Relaxed point defects in ZnSnP14 (Pnma)

Each is one defect in a periodic cell, named by the atoms that it adds and removes. Nearby atoms may have rearranged, and its site needn't be the most stable one. Unless it was free, the lattice is the bulk crystal's, which may come from another functional.

One interstitial H atom (HP56Sn4Zn4, charge +1), relaxed in r2SCAN:
65
Lattice="0 9.8097 0 0 0 10.7182 12.9288 0 0" pbc="T T T"
Zn 10.663 7.357 0.038
P 7.573 5.674 0.939
Sn 2.258 6.905 0.985
P 7.586 9.061 0.957
H 2.155 9.328 0.982
P 7.672 2.454 1.112
P 1.825 0.848 1.394
P 1.79 4.319 1.427
P 12.561 0.781 1.593
P 12.592 7.287 1.643
P 8.814 7.359 1.614
P 12.539 4.128 1.661
P 8.866 0.782 1.908
P 8.848 4.142 1.89
P 5.716 5.723 2.279
P 5.725 9.016 2.295
P 5.832 2.455 2.384
P 12.269 2.426 3.026
P 12.254 8.961 3.03
P 12.149 5.718 3.126
P 2.457 0.793 3.507
P 2.38 4.127 3.541
P 2.399 7.288 3.705
P 6.129 7.364 3.686
P 6.167 0.776 3.769
P 6.148 4.153 3.755
P 8.328 0.526 4.014
P 8.312 4.398 4
P 1.215 2.428 4.294
Sn 8.731 7.321 4.328
P 1.183 9.008 4.341
P 1.093 5.676 4.457
Zn 4.274 7.356 5.31
Zn 8.718 2.462 5.39
P 11.834 0.75 6.34
P 11.862 4.152 6.306
Sn 4.268 2.527 6.355
P 11.764 7.386 6.504
P 4.674 5.431 6.702
P 4.636 9.304 6.689
P 6.837 5.685 6.949
P 6.799 9.064 6.935
P 6.858 2.478 7.019
P 10.602 2.468 6.959
P 10.571 5.69 7.24
P 10.539 9.042 7.282
P 0.783 4.121 7.644
P 0.759 0.811 7.677
P 0.666 7.395 7.792
P 7.145 7.386 8.32
P 7.241 0.823 8.413
P 7.273 4.117 8.427
P 4.133 5.695 8.811
P 4.097 9.05 8.798
P 0.341 2.488 9.041
P 4.18 2.493 9.059
P 0.323 5.681 9.131
P 0.297 9.08 9.177
P 11.087 5.43 9.354
P 11.062 9.306 9.393
P 5.304 7.385 9.59
P 5.376 0.776 9.744
Sn 10.646 2.502 9.667
P 5.416 4.169 9.763
Zn 2.285 2.592 10.499

One interstitial H atom (HP56Sn4Zn4, charge -1), loosely relaxed in r2SCAN:
65
Lattice="0 9.8097 0 0 0 10.7182 12.9288 0 0" pbc="T T T"
Zn 10.623 7.361 0.102
P 7.542 5.687 1.005
Sn 2.253 7.359 1.011
P 7.6 9.11 0.994
P 7.663 2.471 1.198
P 1.851 0.515 1.312
P 1.853 4.374 1.309
H 5.662 0.701 1.351
P 12.618 0.745 1.583
P 12.623 4.126 1.575
P 12.574 7.348 1.653
P 8.782 7.373 1.666
P 8.853 4.169 1.93
P 8.89 0.813 1.977
P 5.709 9.253 2.144
P 5.734 5.751 2.404
P 5.848 2.466 2.477
P 12.3 2.442 2.958
P 12.187 5.697 3.049
P 12.197 8.991 3.069
P 2.42 0.768 3.411
P 2.408 4.125 3.412
P 2.375 7.343 3.703
P 6.187 4.179 3.849
P 6.151 7.377 3.768
P 6.155 0.777 3.852
P 8.321 0.525 4.062
P 8.353 4.42 4.061
P 1.227 2.443 4.203
P 1.128 5.658 4.366
Sn 8.67 7.27 4.396
P 1.148 9.046 4.37
Zn 4.284 7.306 5.247
Zn 8.686 2.461 5.41
P 11.753 0.754 6.344
Sn 4.23 2.549 6.295
P 11.76 4.146 6.349
P 11.66 7.359 6.51
P 4.558 9.259 6.597
P 4.606 5.398 6.681
P 6.715 9.014 6.881
P 6.791 2.469 6.999
P 10.529 2.453 7.018
P 6.77 5.643 6.966
P 10.481 5.676 7.307
P 10.474 9.039 7.305
P 0.692 0.808 7.658
P 0.697 4.106 7.668
P 0.581 7.36 7.765
P 7.033 7.364 8.316
P 7.128 0.781 8.358
P 7.171 4.078 8.46
P 3.98 9.013 8.679
P 4.028 5.656 8.777
P 4.047 2.462 9.008
P 0.308 2.455 9.064
P 0.266 5.675 9.148
P 0.264 9.055 9.144
P 11.036 5.431 9.408
P 11.033 9.29 9.406
P 5.236 0.73 9.627
P 5.169 7.368 9.551
Sn 10.646 2.449 9.722
P 5.285 4.122 9.753
Zn 2.233 2.445 10.621

One interstitial H atom (HP56Sn4Zn4, atomic moments summing to 0.3 μB), relaxed in r2SCAN:
65
Lattice="0 9.8097 0 0 0 10.7182 12.9288 0 0" pbc="T T T"
Zn 10.689 7.359 0.044
P 7.594 5.668 0.945
Sn 2.223 6.896 0.957
P 7.595 9.06 0.962
H 2.162 9.323 0.986
P 7.694 2.454 1.116
P 1.796 0.84 1.379
P 1.783 4.317 1.419
P 12.542 0.768 1.577
P 12.537 4.101 1.628
P 12.584 7.287 1.636
P 8.83 7.359 1.616
P 8.881 0.776 1.917
P 8.87 4.139 1.904
P 5.731 5.725 2.276
P 5.732 9.015 2.291
P 5.846 2.458 2.376
P 12.26 2.42 3.047
P 12.251 8.963 3.049
P 12.146 5.695 3.109
P 2.449 0.81 3.499
P 2.371 4.151 3.547
P 2.389 7.307 3.697
P 6.137 7.365 3.686
P 6.169 0.779 3.767
P 6.155 4.155 3.753
P 8.328 0.531 4.021
P 8.317 4.398 4.01
P 1.193 2.444 4.29
Sn 8.743 7.334 4.331
P 1.179 9.03 4.35
P 1.069 5.691 4.45
Zn 4.256 7.356 5.286
Zn 8.735 2.467 5.405
P 11.832 0.737 6.339
Sn 4.257 2.51 6.348
P 11.875 4.136 6.309
P 11.774 7.369 6.503
P 4.672 5.436 6.687
P 4.635 9.299 6.682
P 6.832 5.686 6.95
P 6.798 9.06 6.937
P 6.851 2.477 7.017
P 10.605 2.454 6.975
P 10.581 5.666 7.244
P 10.549 9.024 7.291
P 0.758 0.813 7.668
P 0.79 4.133 7.656
P 0.675 7.398 7.775
P 7.133 7.385 8.328
P 7.234 0.823 8.414
P 7.257 4.116 8.43
P 4.112 5.702 8.791
P 4.085 9.058 8.79
P 0.348 2.492 9.053
P 4.16 2.496 9.056
P 0.334 5.697 9.152
P 0.32 9.084 9.186
P 11.099 5.432 9.369
P 11.085 9.305 9.404
P 5.285 7.387 9.585
P 5.368 0.782 9.739
Sn 10.676 2.52 9.696
P 5.393 4.176 9.753
Zn 2.265 2.585 10.507
